Crystal record: Sr2In2Al2Te5Se3 (P1)

Sr2In2Al2Te5Se3 was modelled from SrInAlTe4 (P4/nbm; itself a constructed crystal) by replacing 37.5% of the Te by Se in an ordered pattern.

Method
Our DFT code relaxed the cell in r2SCAN, with our DFT code's soft PAW datasets, plane waves to 500 eV, Gaussian smearing of 0.02 eV. That geometry also served for the hybrid HSE06 (VASP). A copy was also relaxed with PBEsol (our DFT code).

Computing times, on virtual CPUs of a shared AMD EPYC server
Method | k-points | One run
r2SCAN (our DFT code) | 3×3×4 | 88 s on 2 CPUs
PBEsol (our DFT code) | 3×3×4 | 2 min on 1 CPU
HSE06 (VASP) | 2×2×2 | not given
DD-r2SCANH (VASP) | 2×2×2 | not given
One run is the wall time to compute the 14-atom cell from scratch, at fixed geometry with those k-points, plus any analysis of its bands, orbitals and charges, which differs between methods. One run of DD-r2SCANH (VASP) leaves out the run for its permittivity.

Spin-orbit coupling is left out of the properties listed below, though the crystal holds Te.

Structure
The crystal is triclinic (P1). Its primitive cell in fractional coordinates:
a, b, c = 8.219, 8.271, 6.862 Å; α, β, γ = 90.24°, 90.32°, 89.76°
Al 0.4926 0.9994 0.9994
Al 0.9983 0.5034 0.0008
Sr 0.0098 0.9936 0.0075
Sr 0.503 0.5079 0.0136
In 0.4832 0.0011 0.5028
In 0.989 0.5063 0.4919
Se 0.8367 0.6691 0.2175
Se 0.3338 0.8379 0.2223
Se 0.328 0.1591 0.78
Te 0.6742 0.8217 0.7638
Te 0.1782 0.6767 0.7619
Te 0.1801 0.3253 0.2354
Te 0.6738 0.175 0.2385
Te 0.8193 0.3235 0.7647

Stability
At 0 K, r2SCAN finds no imaginary vibration at the zone centre. Its r2SCAN energy of mixing from SrInAlTe4 and SrInAlSe4 in the P4/nbm structure is +17 meV/atom.

Properties
Property | Method and value
Band gap (eV) | r2SCAN gives 1.35, HSE06 gives 1.73, PBEsol gives 0.80
Formation energy (eV/atom) | r2SCAN gives −1.098, PBEsol gives −0.887
Volume per atom (Å³) | r2SCAN gives 33.32, PBEsol gives 31.58
Mean static permittivity | r2SCAN gives 11.0
Bulk modulus (GPa) | PBEsol gives 27

In r2SCAN the gap is indirect; the valence edge is mainly Te p and Se p.